Relaxed crystal structures

CsCu2TaS4 (Ama2), relaxed in r2SCAN+rVV10:
{"group": "Ama2", "cell": {"a": 7.508, "b": 19.027, "c": 5.529}, "sites": [["Cs", "4b", 0.25, 0.8184, 0.75], ["Ta", "4b", 0.25, 0.1065, 0.0069], ["Cu", "4a", 0, 0, 0.0234], ["Cu", "4b", 0.25, 0.1006, 0.5069], ["S", "8c", 0.0034, 0.1018, 0.2519], ["S", "4b", 0.25, 0.0056, 0.7719], ["S", "4b", 0.25, 0.2003, 0.7505]]}

CsCu2VS4 (Ama2), relaxed in r2SCAN+rVV10:
{"group": "Ama2", "cell": {"a": 7.416, "b": 18.671, "c": 5.392}, "sites": [["Cs", "4b", 0.25, 0.8161, 0.75], ["V", "4b", 0.25, 0.1042, 0], ["Cu", "4a", 0, 0, 0.0146], ["Cu", "4b", 0.25, 0.1012, 0.4994], ["S", "8c", 0.0102, 0.1036, 0.2351], ["S", "4b", 0.25, 0.0063, 0.7669], ["S", "4b", 0.25, 0.1965, 0.7611]]}

CsCu2NbS4 (P2221), relaxed in r2SCAN+rVV10:
{"group": "P222_1", "cell": {"a": 5.514, "b": 5.514, "c": 14.424}, "sites": [["Cs", "2c", 0, 0.2668, 0.25], ["Nb", "2a", 0.2682, 0, 0], ["Cu", "2a", 0.7675, 0, 0], ["Cu", "2b", 0.2667, 0.5, 0], ["S", "4e", 0.5111, 0.2464, 0.0887], ["S", "4e", 0.0214, 0.7567, 0.089]]}

CsCu2VS4 (P2221), relaxed in r2SCAN+rVV10:
{"group": "P222_1", "cell": {"a": 5.37, "b": 5.369, "c": 14.404}, "sites": [["Cs", "2c", 0, 0.2685, 0.25], ["V", "2a", 0.27, 0, 0], ["Cu", "2a", 0.7695, 0, 0], ["Cu", "2b", 0.2699, 0.5, 0], ["S", "4e", 0.503, 0.2346, 0.0877], ["S", "4e", 0.0352, 0.7668, 0.088]]}

BaCu2TiS4 (P2221), relaxed in r2SCAN+rVV10:
{"group": "P222_1", "cell": {"a": 5.429, "b": 5.419, "c": 12.739}, "sites": [["Ba", "2c", 0, 0.2678, 0.25], ["Ti", "2a", 0.2736, 0, 0], ["Cu", "2a", 0.7712, 0, 0], ["Cu", "2b", 0.2736, 0.5, 0], ["S", "4e", 0.5109, 0.2447, 0.1021], ["S", "4e", 0.027, 0.7603, 0.1022]]}

BaCu2ZrS4 (P2221), relaxed in r2SCAN+rVV10:
{"group": "P222_1", "cell": {"a": 5.571, "b": 5.565, "c": 12.819}, "sites": [["Ba", "2c", 0, 0.278, 0.25], ["Zr", "2a", 0.2821, 0, 0], ["Cu", "2a", 0.7792, 0, 0], ["Cu", "2b", 0.2756, 0.5, 0], ["S", "4e", 0.5266, 0.2597, 0.1034], ["S", "4e", 0.02, 0.7516, 0.1031]]}

RaCu2TiS4 (P2221), relaxed in r2SCAN+rVV10:
{"group": "P222_1", "cell": {"a": 5.46, "b": 5.452, "c": 13.038}, "sites": [["Ra", "2c", 0, 0.2693, 0.25], ["Ti", "2a", 0.2741, 0, 0], ["Cu", "2a", 0.7713, 0, 0], ["Cu", "2b", 0.2742, 0.5, 0], ["S", "4e", 0.511, 0.2441, 0.0992], ["S", "4e", 0.0282, 0.7608, 0.0992]]}

RaCu2TiS4 (Ama2), relaxed in r2SCAN+rVV10:
{"group": "Ama2", "cell": {"a": 7.283, "b": 18.062, "c": 5.41}, "sites": [["Ra", "4b", 0.25, 0.1749, 0], ["Cu", "4a", 0, 0, 0.2786], ["Cu", "4b", 0.25, 0.3924, 0.2559], ["Ti", "4b", 0.25, 0.3876, 0.756], ["S", "4b", 0.25, 0.2874, 0.5014], ["S", "4b", 0.25, 0.4919, 0.5181], ["S", "8c", 0.0027, 0.1087, 0.4993]]}

RaCu2TiS4 (P3121), relaxed in r2SCAN+rVV10:
{"group": "P3_121", "cell": {"a": 6.283, "c": 15.606}, "sites": [["Ra", "3b", 0.4149, 0, "5/6"], ["Ti", "3a", 0.2996, 0, "1/3"], ["Cu", "6c", 0.5685, 0.62, 0.2541], ["S", "6c", 0.2344, 0.3259, 0.3357], ["S", "6c", 0.4868, 0.9363, 0.2183]]}

SrCu2TiS4 (P2221), relaxed in r2SCAN+rVV10:
{"group": "P222_1", "cell": {"a": 5.374, "b": 5.357, "c": 12.274}, "sites": [["Sr", "2c", 0, 0.2656, 0.25], ["Ti", "2a", 0.279, 0, 0], ["Cu", "2a", 0.7774, 0, 0], ["Cu", "2b", 0.2802, 0.5, 0], ["S", "4e", 0.5174, 0.2455, 0.1072], ["S", "4e", 0.031, 0.7584, 0.1073]]}

BaCu2TiS4 (Ama2), relaxed in r2SCAN+rVV10:
{"group": "Ama2", "cell": {"a": 7.234, "b": 17.857, "c": 5.365}, "sites": [["Ba", "4b", 0.25, 0.1733, 0], ["Cu", "4a", 0, 0, 0.2776], ["Cu", "4b", 0.25, 0.3909, 0.2533], ["Ti", "4b", 0.25, 0.3862, 0.7532], ["S", "4b", 0.25, 0.2846, 0.4991], ["S", "4b", 0.25, 0.4921, 0.5138], ["S", "8c", 0.0051, 0.11, 0.4973]]}

SrCu2TiS4 (Ama2), relaxed in r2SCAN+rVV10:
{"group": "Ama2", "cell": {"a": 7.182, "b": 17.564, "c": 5.278}, "sites": [["Sr", "4b", 0.25, 0.1698, 0], ["Cu", "4a", 0, 0, 0.2755], ["Cu", "4b", 0.25, 0.3894, 0.2485], ["Ti", "4b", 0.25, 0.3843, 0.7479], ["S", "4b", 0.25, 0.2805, 0.4941], ["S", "4b", 0.25, 0.4931, 0.5063], ["S", "8c", 0.0086, 0.1119, 0.4938]]}

BaCu2TiS4 (P3121), relaxed in r2SCAN+rVV10:
{"group": "P3_121", "cell": {"a": 6.222, "c": 15.487}, "sites": [["Ba", "3b", 0.4289, 0, "5/6"], ["Ti", "3a", 0.2962, 0, "1/3"], ["Cu", "6c", 0.5642, 0.6241, 0.2545], ["S", "6c", 0.2281, 0.3271, 0.3347], ["S", "6c", 0.4909, 0.9446, 0.2177]]}

BaCu2TiS4 (Pbcm), relaxed in r2SCAN+rVV10:
{"group": "Pbcm", "cell": {"a": 5.365, "b": 17.92, "c": 7.224}, "sites": [["Ba", "4d", 0.7395, 0.4227, 0.25], ["Cu", "4c", 0.0193, 0.25, 0], ["Cu", "4d", 0.4956, 0.1407, 0.25], ["Ti", "4d", -0.0045, 0.1365, 0.25], ["S", "4d", 0.7424, 0.035, 0.25], ["S", "4d", 0.7553, 0.2419, 0.25], ["S", "8e", 0.2392, 0.3594, 0.0056]]}

BaCu2TiS4 (P21/c), relaxed in r2SCAN+rVV10:
{"group": "P2_1/c", "cell": {"a": 5.371, "b": 17.695, "c": 7.297, "beta": 91.5}, "sites": [["Ba", "4e", 0.7389, 0.4249, 0.2485], ["Cu", "4e", 0.0178, 0.2399, -0.0036], ["Cu", "4e", 0.4957, 0.1406, 0.2704], ["Ti", "4e", 0.9962, 0.1363, 0.271], ["S", "4e", 0.7442, 0.0348, 0.3055], ["S", "4e", 0.7569, 0.2424, 0.2459], ["S", "4e", 0.2474, 0.1513, 0.5204], ["S", "4e", 0.2306, 0.1269, 0.016]]}
